Relaxed point defects in ZnSnN2 (P-4m2)

Each is one defect in a periodic cell, named by the atoms that it adds and removes. Nearby atoms may have rearranged, and its site needn't be the most stable one. Unless it was free, the lattice is the bulk crystal's, which may come from another functional.

Sn in place of one N atom (N31Sn17Zn16, charge +3), loosely relaxed in r2SCAN+rVV10:
64
Lattice="-6.7496 -6.7496 0 6.7496 -6.7496 0 0 -6.7496 9.3624" pbc="T T T"
Zn 3.328 -6.783 0.006
Zn -0.012 -6.678 0.006
Zn -0.015 -3.434 0.007
Zn 3.325 -3.336 0.004
Zn -3.303 -6.73 0.076
Zn -3.302 -3.392 0.08
Sn 0.588 -11.798 0.375
N 3.327 -5.059 1.075
N -3.373 -8.426 1.171
N 3.375 -8.443 1.17
N -0.01 -8.349 1.234
N -3.159 -5.062 1.225
N 0.045 -5.058 1.157
N -0.009 -1.764 1.232
Sn -1.751 -11.807 2.256
Sn 1.712 -5.06 2.338
Sn 5.033 -8.457 2.409
Sn -5.039 -8.434 2.389
Sn -1.717 -8.41 2.414
Sn 1.711 -8.436 2.389
Sn -1.539 -5.057 2.447
Sn 2.033 -11.81 2.606
N -1.654 -13.454 3.509
N -1.655 -10.163 3.512
N -5.061 -10.139 3.542
N 1.686 -6.731 3.542
N 1.723 -13.545 3.647
N 1.72 -10.075 3.647
N 5.067 -10.11 3.626
N -1.682 -6.755 3.626
Zn -3.376 -13.45 4.623
Zn -3.376 -10.175 4.627
Zn 0.025 -16.853 4.695
Zn 0.004 -13.467 4.695
Zn 0.002 -10.149 4.698
Zn 0.024 -6.762 4.697
Zn 3.402 -13.528 4.775
Zn 3.399 -10.095 4.772
N -0.025 -15.179 5.824
N -3.326 -11.814 5.811
N 0.004 -11.809 5.848
N 3.365 -11.811 5.85
N -3.466 -8.536 5.807
N -0.029 -8.436 5.825
N 3.283 -8.337 5.803
N -0.01 -5.058 5.813
Sn -1.764 -15.102 6.919
Sn -5.037 -11.811 6.892
Sn -1.764 -8.515 6.926
Sn 1.638 -15.184 7.03
Sn -1.665 -11.809 7.048
Sn 1.685 -11.809 7.044
Sn 5.059 -11.81 7.01
Sn 1.638 -8.44 7.025
N -1.813 -16.802 8.113
N 4.943 -13.564 8.12
N -1.7 -13.503 8.224
N 1.658 -13.519 8.23
N -1.702 -10.117 8.226
N 1.655 -10.099 8.23
N 1.608 -16.99 8.335
N -5.142 -13.381 8.334
Zn -0.295 -16.243 9.133
Zn -0.268 -7.361 9.126

Sn in place of one N atom (N31Sn17Zn16, charge +5), loosely relaxed in r2SCAN+rVV10:
64
Lattice="-6.7496 -6.7496 0 6.7496 -6.7496 0 0 -6.7496 9.3624" pbc="T T T"
Zn 3.475 -10.025 0.017
Zn -3.272 -6.845 0.017
Zn 3.332 -6.728 0.004
Zn 3.332 -3.389 0.004
Sn 1.203 -11.811 0.375
N -3.384 -8.456 1.148
N 3.367 -8.412 1.146
N -0.001 -5.06 1.129
N 3.385 -5.059 1.14
N -0.01 -8.387 1.178
N -0.009 -1.732 1.177
N -3.535 -5.06 1.259
Sn -5.056 -8.455 2.344
Sn 1.695 -8.414 2.343
Sn 1.679 -5.061 2.342
Sn -1.781 -11.809 2.431
Sn -1.71 -8.424 2.353
Sn 5.04 -8.445 2.353
Sn -1.62 -5.059 2.361
Sn 2.088 -11.807 3.103
N -1.656 -13.506 3.541
N -5.083 -10.13 3.529
N -1.659 -10.113 3.542
N 5.012 -10.124 3.543
N -1.74 -6.745 3.542
N 1.666 -6.74 3.531
N 1.662 -13.643 3.705
N 1.662 -9.974 3.705
Zn -3.404 -10.136 4.628
Zn 6.729 -10.098 4.645
Zn -0.024 -6.768 4.645
Zn 3.348 -6.732 4.626
Zn -0.056 -13.529 4.769
Zn -0.056 -10.086 4.767
Zn 3.441 -9.988 4.802
Zn -3.309 -6.877 4.803
N -0.057 -5.058 5.736
N -3.326 -11.809 5.752
N -0.012 -11.807 5.82
N 3.327 -11.807 5.758
N -0.035 -15.232 5.856
N -3.426 -8.55 5.854
N -0.036 -8.384 5.855
N 3.325 -8.317 5.855
Sn -5.069 -11.808 6.77
Sn 1.649 -15.176 7.03
Sn -1.736 -15.134 6.998
Sn -1.689 -11.81 7.02
Sn 1.669 -11.809 7.021
Sn 5.037 -11.808 6.954
Sn -1.737 -8.483 6.998
Sn 1.649 -8.442 7.029
N 4.96 -13.495 8.149
N -1.788 -16.871 8.151
N -1.686 -13.481 8.231
N 1.675 -13.504 8.217
N -1.687 -10.138 8.23
N 1.675 -10.113 8.218
N 1.65 -17.004 8.255
N -5.096 -13.364 8.254
Zn -0.234 -16.42 9.163
Zn -0.237 -7.202 9.159
Zn 0.005 -13.452 9.345
Zn 0.004 -10.167 9.346

Sn in place of one N atom (N31Sn17Zn16, charge -1), loosely relaxed in r2SCAN+rVV10:
64
Lattice="-6.7496 -6.7496 0 6.7496 -6.7496 0 0 -6.7496 9.3624" pbc="T T T"
Zn -3.38 -10.11 0.022
Zn 3.392 -10.106 0.022
Zn -3.359 -6.763 0.022
Zn 3.371 -6.76 0.021
Sn -0.029 -11.81 0.689
N -0.007 -5.058 1.122
N -3.372 -8.436 1.186
N 3.377 -8.433 1.187
N 0.002 -8.249 1.226
N -3.277 -5.059 1.152
N 3.265 -5.061 1.152
N 0.003 -1.87 1.226
Sn 1.622 -5.06 2.347
Sn 1.825 -11.807 2.447
Sn -5.052 -8.43 2.395
Sn -1.691 -8.443 2.396
Sn 1.697 -8.438 2.395
Sn 5.059 -8.425 2.395
Sn -1.632 -5.06 2.35
Sn -1.842 -11.809 2.47
N -1.751 -13.529 3.649
N 1.747 -13.521 3.633
N -5.092 -10.141 3.559
N 1.747 -10.095 3.636
N 5.09 -10.138 3.56
N -1.66 -6.73 3.562
N 1.658 -6.727 3.561
N -1.751 -10.089 3.65
Zn 0.001 -16.893 4.72
Zn 0.002 -13.475 4.656
Zn -3.453 -10.152 4.715
Zn 3.448 -10.156 4.711
Zn 0.001 -10.142 4.661
Zn -3.304 -6.711 4.71
Zn 0.001 -6.723 4.723
Zn 3.298 -6.714 4.716
N -3.381 -8.429 5.734
N 3.371 -8.438 5.734
N -0.002 -15.167 5.791
N 0.001 -11.809 5.827
N -0.002 -8.449 5.794
N -3.425 -11.808 5.883
N 3.42 -11.809 5.881
N 0.002 -5.058 5.893
Sn -1.721 -15.116 6.927
Sn 1.717 -15.113 6.927
Sn -1.723 -8.501 6.926
Sn 1.719 -8.505 6.927
Sn -1.698 -11.809 7.013
Sn 1.699 -11.81 7.015
Sn -5.089 -11.808 7.132
Sn 5.092 -11.809 7.125
N -4.977 -13.625 8.149
N -1.755 -16.747 8.153
N 1.771 -16.742 8.151
N 4.997 -13.62 8.153
N -1.684 -13.489 8.203
N 1.689 -13.49 8.206
N -1.683 -10.129 8.201
N 1.69 -10.128 8.205
Zn 0.016 -16.35 9.159
Zn 0.022 -7.271 9.158
Zn 0 -13.429 9.33
Zn 0 -10.188 9.328

Sn in place of one N atom (N31Sn17Zn16, charge +2, atomic moments summing to 0.8 μB), loosely relaxed in r2SCAN+rVV10:
64
Lattice="-6.7496 -6.7496 0 6.7496 -6.7496 0 0 -6.7496 9.3624" pbc="T T T"
Zn -3.399 -10.096 0.025
Zn 3.409 -10.113 0.037
Zn -3.341 -6.754 0.036
Zn 3.353 -6.771 0.026
Sn 0.031 -11.803 0.607
N -0.005 -5.058 1.12
N 3.256 -5.058 1.131
N -3.373 -8.432 1.182
N 0.004 -8.378 1.232
N 3.377 -8.436 1.182
N -3.252 -5.059 1.157
N 0.003 -1.739 1.231
Sn -5.032 -8.433 2.409
Sn -1.71 -8.423 2.406
Sn 1.718 -8.436 2.411
Sn 5.04 -8.444 2.405
Sn -1.623 -5.06 2.372
Sn 1.624 -5.06 2.353
Sn -1.912 -11.808 2.454
Sn 1.903 -11.809 2.479
N -1.705 -13.503 3.602
N 1.729 -13.515 3.625
N -5.081 -10.14 3.559
N -1.706 -10.113 3.602
N 1.729 -10.103 3.627
N 5.087 -10.134 3.575
N -1.662 -6.734 3.576
N 1.669 -6.729 3.561
Zn 0.006 -16.884 4.712
Zn -3.424 -13.46 4.699
Zn 0.012 -13.466 4.691
Zn 3.428 -13.468 4.716
Zn -3.425 -10.16 4.697
Zn 0.01 -10.151 4.691
Zn 3.43 -10.153 4.717
Zn 0.006 -6.735 4.715
N -0.004 -15.177 5.803
N 0.004 -11.809 5.849
N -3.391 -8.451 5.755
N -0.005 -8.442 5.804
N 3.359 -8.42 5.755
N -3.379 -11.809 5.865
N 3.392 -11.811 5.874
N 0.001 -5.059 5.865
Sn -1.726 -15.117 6.929
Sn 1.706 -15.133 6.946
Sn -1.727 -8.5 6.931
Sn 1.706 -8.485 6.947
Sn -5.062 -11.811 7.039
Sn -1.679 -11.81 7.044
Sn 1.691 -11.811 7.043
Sn 5.073 -11.809 7.059
N -1.736 -16.788 8.182
N 1.711 -16.82 8.218
N 5.014 -13.578 8.182
N -5.037 -13.549 8.217
N -1.686 -13.507 8.219
N 1.687 -13.512 8.222
N -1.687 -10.112 8.218
N 1.685 -10.107 8.219
Zn -0.031 -16.224 9.035
Zn -0.029 -7.387 9.037
Zn 0 -13.446 9.347
Zn -0.001 -10.17 9.347

Sn in place of one N atom (N31Sn17Zn16, charge +4, atomic moments summing to 0.7 μB), loosely relaxed in r2SCAN+rVV10:
64
Lattice="-6.7496 -6.7496 0 6.7496 -6.7496 0 0 -6.7496 9.3624" pbc="T T T"
Zn 3.485 -10.03 0.025
Zn -3.263 -6.839 0.027
Zn 0.007 -6.7 0
Zn 3.321 -6.727 0.016
Zn 3.32 -3.39 0.016
Sn 1.233 -11.811 0.375
N 0.021 -5.058 1.141
N 3.343 -5.058 1.133
N -3.388 -8.45 1.156
N -0.016 -8.387 1.189
N 3.361 -8.419 1.155
N -3.421 -5.06 1.245
N -0.017 -1.731 1.189
Sn -1.681 -11.809 2.277
Sn -5.06 -8.456 2.357
Sn -1.717 -8.442 2.379
Sn 1.69 -8.412 2.357
Sn 5.032 -8.426 2.379
Sn -1.591 -5.06 2.373
Sn 1.702 -5.06 2.354
Sn 2.085 -11.809 3.018
N -1.682 -13.477 3.53
N -5.091 -10.127 3.544
N -1.681 -10.141 3.53
N 1.659 -6.741 3.546
N 5.018 -10.12 3.554
N -1.735 -6.749 3.554
N 1.661 -13.626 3.702
N 1.663 -9.992 3.703
Zn -3.386 -10.154 4.612
Zn 3.365 -6.715 4.615
Zn -0.08 -13.516 4.742
Zn -0.079 -10.102 4.742
Zn 6.726 -10.096 4.653
Zn -0.027 -6.77 4.654
Zn 3.437 -10.005 4.799
Zn -3.316 -6.862 4.8
N -3.331 -11.808 5.768
N -0.017 -11.809 5.828
N 3.328 -11.808 5.779
N -3.433 -8.547 5.846
N -0.042 -8.398 5.85
N 3.318 -8.321 5.848
N -0.067 -5.058 5.751
N -0.041 -15.219 5.851
Sn -5.071 -11.81 6.773
Sn 1.643 -15.173 7.022
Sn -1.744 -15.133 6.992
Sn -1.692 -11.809 7.025
Sn 1.663 -11.809 7.027
Sn 5.028 -11.808 6.974
Sn -1.745 -8.484 6.991
Sn 1.643 -8.445 7.021
N 1.641 -16.997 8.249
N -1.795 -16.861 8.156
N -1.681 -13.484 8.231
N 1.668 -13.509 8.218
N 4.953 -13.506 8.154
N -5.109 -13.373 8.249
N -1.682 -10.133 8.23
N 1.667 -10.108 8.218
Zn -0.239 -16.426 9.176
Zn -0.244 -7.193 9.176
Zn 0.006 -10.166 9.361

Sn in place of one Zn atom (N32Sn17Zn15, charge +2), loosely relaxed in r2SCAN+rVV10:
64
Lattice="-6.7496 -6.7496 0 6.7496 -6.7496 0 0 -6.7496 9.3624" pbc="T T T"
Zn 3.374 -10.123 0
Zn -3.331 -6.748 0.029
Zn -0.001 -6.749 0.001
Zn 3.327 -6.748 0.03
Zn 3.373 -3.373 0
N -3.381 -8.439 1.144
N -0.003 -8.443 1.137
N 3.376 -8.438 1.143
N -3.382 -5.057 1.144
N -0.002 -5.057 1.138
N 3.377 -5.058 1.144
N -0.002 -11.8 1.167
N -0.002 -1.698 1.168
Sn -1.682 -8.427 2.338
Sn 1.679 -8.428 2.338
Sn -1.682 -5.069 2.338
Sn 1.68 -5.069 2.338
Sn -1.733 -11.794 2.393
Sn 1.73 -11.795 2.392
Sn -5.018 -8.452 2.392
Sn 5.016 -8.453 2.393
N -1.677 -13.499 3.545
N 1.675 -13.498 3.545
N -5.068 -10.139 3.549
N -1.682 -10.106 3.549
N 1.681 -10.107 3.548
N 5.067 -10.14 3.549
N -1.691 -6.748 3.539
N 1.69 -6.748 3.539
Zn -0.001 -16.87 4.686
Zn -0.001 -13.5 4.698
Zn -3.375 -10.123 4.681
Zn 0 -10.127 4.687
Zn 3.374 -10.123 4.681
Zn -3.373 -6.748 4.675
Zn -0.001 -6.748 4.663
Zn 3.371 -6.748 4.677
N -0.003 -15.19 5.824
N -3.36 -11.816 5.815
N -0.003 -11.809 5.823
N 3.353 -11.816 5.814
N -3.395 -8.43 5.814
N -0.003 -8.423 5.817
N 3.388 -8.431 5.815
N -0.004 -5.073 5.818
Sn -1.681 -15.178 7.026
Sn 1.677 -15.179 7.026
Sn -5.048 -11.766 6.97
Sn -1.68 -11.818 7.027
Sn 1.676 -11.818 7.027
Sn 5.043 -11.767 6.969
Sn -1.706 -8.48 6.97
Sn 1.701 -8.48 6.971
N -1.693 -16.878 8.218
N 1.689 -16.877 8.219
N -5.049 -13.498 8.198
N -1.692 -13.498 8.227
N 1.689 -13.498 8.226
N 5.044 -13.498 8.195
N -1.692 -10.118 8.219
N 1.688 -10.119 8.219
Zn -0.002 -16.83 9.331
Zn -0.002 -10.168 9.334
Sn 6.747 -13.499 9.36

Zn in place of one Sn atom (N64Sn31Zn33, charge -2), relaxed in r2SCAN+rVV10:
128
Lattice="6.7496 6.7496 -9.3624 6.7496 -6.7496 -9.3624 -6.7496 6.7496 -9.3624" pbc="T T T"
Sn 5.075 5.075 -25.747
N 5.055 6.754 -24.547
Zn 3.378 3.375 -23.402
Zn 3.382 6.752 -23.412
N 3.374 5.066 -22.263
N 6.744 5.069 -22.266
N 3.372 8.438 -22.261
Sn 1.688 1.688 -21.051
Sn 5.063 1.688 -21.051
Sn 1.688 5.06 -21.061
Sn 5.065 5.061 -21.066
Sn 1.688 8.437 -21.064
N 1.689 3.381 -19.874
N 5.058 3.381 -19.867
N 8.438 3.379 -19.873
N 1.688 6.752 -19.868
N 5.059 6.751 -19.868
N 1.688 10.123 -19.868
Zn 0.02 0.043 -18.68
Zn 3.357 0.044 -18.681
Zn 6.747 0.007 -18.721
Zn 10.128 0.007 -18.721
Zn 0.021 3.332 -18.679
Zn 3.357 3.332 -18.68
Zn 6.747 3.368 -18.721
Zn 10.129 3.368 -18.721
Zn 0.004 6.742 -18.716
Zn 3.373 6.742 -18.716
Zn 6.751 6.747 -18.729
Zn 0.003 10.132 -18.716
N 0.03 1.687 -17.578
N 3.347 1.687 -17.578
N 6.75 1.688 -17.571
N 10.127 1.687 -17.571
N 0.004 5.067 -17.584
N 3.372 5.067 -17.584
N 6.751 5.065 -17.58
N -0.001 8.437 -17.585
N 3.377 8.437 -17.585
N 0.004 11.807 -17.584
Sn 5.051 -1.674 -16.385
Sn 8.438 -1.685 -16.384
Sn 1.688 -1.615 -16.358
Sn -1.618 1.687 -16.411
Zn 1.688 1.687 -16.386
Sn 4.996 1.688 -16.411
Sn 8.439 1.687 -16.388
Sn 1.689 4.989 -16.357
Sn -1.675 5.05 -16.385
Sn 5.051 5.05 -16.385
Sn -1.685 8.437 -16.386
Sn 1.688 8.437 -16.379
Sn 5.061 8.437 -16.386
N 1.688 0.035 -15.188
N 5.071 0.005 -15.184
N 8.438 -0.001 -15.184
N 1.688 3.339 -15.188
N -1.695 3.371 -15.185
N 5.072 3.371 -15.184
N 8.438 3.376 -15.184
N -1.689 6.749 -15.189
N 1.688 6.744 -15.199
N 5.065 6.75 -15.189
N -1.69 10.125 -15.19
N 1.688 10.129 -15.2
Zn 0.042 0.019 -14.089
Zn 3.334 0.021 -14.089
Zn 0.043 3.355 -14.089
Zn 3.335 3.354 -14.089
Zn 6.747 -3.375 -14.04
Zn 6.744 0.002 -14.049
Zn -3.367 3.372 -14.05
Zn 6.744 3.372 -14.05
Zn -3.371 6.75 -14.04
Zn 0.008 6.745 -14.049
Zn 3.368 6.746 -14.048
Zn 6.747 6.75 -14.04
Zn 0.008 10.129 -14.049
Zn 3.368 10.129 -14.049
N 3.382 -1.68 -12.904
N 6.752 -1.684 -12.901
N -0.007 1.688 -12.894
N 3.383 1.688 -12.893
N 6.753 1.688 -12.899
N -3.375 5.059 -12.901
N -0.006 5.055 -12.904
N 3.382 5.055 -12.904
N 6.752 5.059 -12.901
N -3.373 8.437 -12.896
N -0.002 8.437 -12.899
N 3.379 8.438 -12.899
Sn 5.063 -5.062 -11.688
Sn 1.688 -1.686 -11.721
Sn 5.061 -1.69 -11.704
Sn -1.685 1.688 -11.707
Sn 1.688 1.688 -11.72
Sn 5.062 1.687 -11.706
Sn -5.061 5.065 -11.699
Sn -1.684 5.064 -11.704
Sn 1.688 5.062 -11.721
Sn 5.061 5.064 -11.704
Sn 1.688 8.438 -11.705
N 5.069 -3.369 -10.504
N 1.688 -0.001 -10.512
N 5.067 0.001 -10.505
N -1.691 3.374 -10.505
N 1.688 3.376 -10.512
N 5.067 3.374 -10.505
N -5.061 6.744 -10.512
N -1.692 6.744 -10.505
N 1.688 6.746 -10.51
N 5.069 6.744 -10.505
Zn 3.375 -0.003 -9.366
Zn -3.377 3.383 -9.353
Zn 0.001 3.378 -9.366
Zn 3.375 3.378 -9.366
N 3.375 -1.685 -8.218
N 0.002 1.688 -8.222
N 3.374 1.688 -8.222
N -3.378 5.058 -8.222
N 0.001 5.061 -8.218
N 3.375 5.061 -8.218
Sn 1.688 -1.689 -7.022
Sn 1.688 1.687 -7.023
N 1.688 0.002 -5.823
N -1.685 3.376 -5.827
N 1.688 3.374 -5.823
N 0 1.688 -3.534
